Relaxed structures: GaAs/GaP on GaAs0.625P0.375(001)

Each layer is strained to the substrate's lattice, and an alloy is one quasirandom cell.

A superlattice of the two layers (As6Ga12P6), relaxed in r2SCAN:
24
Lattice="3.9386 0 0 0 3.9386 0 0 0 33.0924" pbc="T T T"
Ga 0 0 0.695
As 1.969 0 2.125
Ga 1.969 1.969 3.553
As 0 1.969 4.982
Ga 0 0 6.412
As 1.969 0 7.841
Ga 1.969 1.969 9.27
As 0 1.969 10.699
Ga 0 0 12.128
As 1.969 0 13.558
Ga 1.969 1.969 14.987
As 0 1.969 16.414
Ga 0 0 17.843
P 1.969 0 19.172
Ga 1.969 1.969 20.502
P 0 1.969 21.829
Ga 0 0 23.157
P 1.969 0 24.485
Ga 1.969 1.969 25.813
P 0 1.969 27.142
Ga 0 0 28.47
P 1.969 0 29.799
Ga 1.969 1.969 31.128
P 0 1.969 32.459
